Relaxed surfaces of MoB2 (R-3m)

Miller indices refer to the conventional cell with roughly a = 3.0 Å, c = 30.6 Å. A slab's termination, or an adsorbate's site, needn't be the most stable one. Unless it was free, the lattice is the bulk crystal's, which may come from another functional.

A (10-17) slab (30 B and 15 Mo atoms), relaxed in PBEsol:
45
Lattice="3.0222 0 0 -1.5111 11.817 0 0 0 24.8592" pbc="T T F"
B 1.511 4.092 7.278
Mo 0 2.392 7.528
B 1.511 0.699 7.705
B 0 4.665 7.754
B 0 8.136 7.846
Mo 1.511 6.38 8.079
B 1.511 8.753 8.121
B 0 0.348 8.423
Mo 0 10.387 8.646
B 0 5.437 9.49
Mo 1.511 3.687 9.61
B 0 1.892 9.68
B 1.511 9.517 10.066
Mo 0 7.731 10.212
B 1.511 5.906 10.257
B 1.511 1.793 10.748
B 0 9.997 10.817
Mo 1.511 11.793 10.84
Mo 0 5.051 11.806
B 1.511 6.842 11.751
B 1.511 3.241 11.891
B 0 10.939 12.338
Mo 1.511 9.112 12.43
B 0 7.284 12.521
B 0 3.165 12.968
Mo 1.511 1.355 13.053
B 1.511 11.381 13.108
Mo 1.511 6.431 14.019
B 0 8.227 14.042
B 0 4.614 14.111
B 0 0.501 14.602
Mo 0 10.492 14.647
B 1.511 8.706 14.794
Mo 0 2.72 15.25
B 1.511 4.514 15.18
B 1.511 0.969 15.37
Mo 0 7.837 16.214
B 1.511 6.058 16.437
B 1.511 9.47 16.738
Mo 0 0.027 16.78
B 0 10.087 17.013
B 1.511 1.741 17.105
B 0 5.708 17.154
Mo 1.511 4.014 17.331
B 0 2.315 17.581

A (01-18) slab (30 B and 15 Mo atoms), relaxed in PBEsol:
45
Lattice="3.0222 0 0 0 12.2906 0 0 0 24.9886" pbc="T T F"
B 1.517 4.286 7.631
B 0.006 0.182 7.946
B 0.006 3.678 8.049
Mo 0.006 5.955 7.955
B 1.517 11.821 8.218
Mo 1.517 1.923 8.273
B 1.517 8.219 8.385
Mo 0.006 10.142 8.648
B 0.006 7.822 9.186
B 1.517 6.747 9.503
B 0.006 2.805 9.756
Mo 1.517 4.542 9.958
B 1.517 10.944 10.099
Mo 0.006 0.411 10.31
B 1.517 2.248 10.449
Mo 1.517 8.621 10.788
B 0.006 10.399 10.836
B 1.517 6.322 11.282
B 0.006 5.311 11.6
B 1.517 1.232 11.89
Mo 0.006 2.986 12.091
B 0.006 9.413 12.337
Mo 1.517 11.209 12.487
B 0.006 0.714 12.636
Mo 0.006 7.142 12.882
B 1.517 8.896 13.083
B 0.006 4.817 13.374
B 1.517 3.806 13.692
B 0.006 12.019 14.137
Mo 1.517 1.507 14.185
B 1.517 7.88 14.524
Mo 0.006 9.717 14.663
B 1.517 11.474 14.875
Mo 1.517 5.586 15.015
B 0.006 7.323 15.217
B 1.517 3.381 15.47
B 0.006 2.306 15.788
Mo 0.006 12.277 16.325
B 1.517 1.909 16.588
Mo 1.517 8.205 16.701
B 1.517 10.598 16.755
B 0.006 6.45 16.924
Mo 0.006 4.173 17.019
B 0.006 9.946 17.028
B 1.517 5.842 17.343

A (1 0 -1 10) slab (36 B and 18 Mo atoms), relaxed in PBEsol with the first 23 atoms held:
54
Lattice="3.0222 0 0 0 13.3589 0 0 0 27.0034" pbc="T T F"
B 0 4.158 11.254
Mo 1.511 10.626 11.436
Mo 0 6.522 11.52
Mo 1.511 2.417 11.603
B 0 8.886 11.785
B 1.511 4.706 11.933
B 0 0.649 11.976
B 1.511 0.745 13.045
B 0 10.047 13.088
B 1.511 5.867 13.236
Mo 0 12.336 13.418
Mo 1.511 8.231 13.502
Mo 0 4.126 13.585
B 1.511 10.595 13.767
B 0 6.415 13.915
B 1.511 2.358 13.958
B 0 2.454 15.027
B 1.511 11.756 15.07
B 0 7.576 15.218
Mo 1.511 0.686 15.4
Mo 0 9.94 15.484
Mo 1.511 5.836 15.567
B 0 12.304 15.749
B 0 0.694 7.266
B 1.511 1.341 7.509
Mo 0 2.924 7.726
Mo 1.511 12.432 7.806
B 0 10.802 8.262
B 1.511 10.576 9.032
B 0 6.513 9.108
B 1.511 2.469 9.223
B 1.511 7.172 9.291
Mo 1.511 4.865 9.645
Mo 0 8.864 9.563
Mo 0 0.716 9.663
B 0 3.032 9.916
B 1.511 12.334 10.008
B 1.511 8.256 11.113
B 0 12.401 11.066
B 0 4.049 15.945
B 1.511 8.202 15.891
B 1.511 4.132 16.992
B 0 0.028 17.188
Mo 0 2.355 17.339
Mo 1.511 11.614 17.319
Mo 0 7.58 17.438
B 1.511 9.288 17.645
B 1.511 0.567 17.878
B 1.511 5.875 17.946
B 0 9.934 17.855
B 0 5.707 18.766
B 1.511 1.811 19.084
Mo 1.511 4.047 19.203
B 0 2.487 19.576

A (01-15) slab (30 B and 15 Mo atoms), relaxed in PBEsol:
45
Lattice="3.0222 0 0 1.5111 11.017 0 0 0 26.4957" pbc="T T F"
B 1.511 1.127 7.477
Mo 3.022 2.791 7.55
B 3.022 0.623 8.013
B 3.022 4.781 8.508
B 1.511 8.276 8.574
Mo 3.022 10 8.59
B 1.511 4.013 8.691
B 3.022 7.724 9.052
Mo 1.511 6.118 9.605
Mo 1.511 1.869 9.744
B 3.022 0.143 9.871
B 1.511 3.883 10.613
B 3.022 10.783 10.666
Mo 1.511 8.962 10.861
B 3.022 7.197 10.959
B 3.022 2.973 11.13
B 1.511 6.791 11.77
Mo 3.022 5.031 11.99
Mo 3.022 0.812 12.127
B 3.022 10.088 12.291
B 3.022 2.865 12.975
B 1.511 9.719 13.097
Mo 3.022 7.908 13.248
B 1.511 6.097 13.398
B 1.511 1.934 13.521
B 3.022 5.728 14.205
Mo 1.511 3.987 14.369
Mo 3.022 10.785 14.506
B 1.511 9.025 14.726
B 1.511 1.826 15.366
B 3.022 8.619 15.537
Mo 1.511 6.854 15.635
B 3.022 5.033 15.829
B 3.022 0.916 15.882
B 1.511 4.656 16.624
Mo 3.022 2.93 16.751
Mo 1.511 9.698 16.89
B 3.022 8.092 17.444
B 3.022 0.786 17.805
Mo 3.022 5.816 17.906
B 1.511 7.54 17.922
B 1.511 0.019 17.987
B 1.511 4.176 18.483
Mo 1.511 2.008 18.946
B 3.022 3.672 19.019
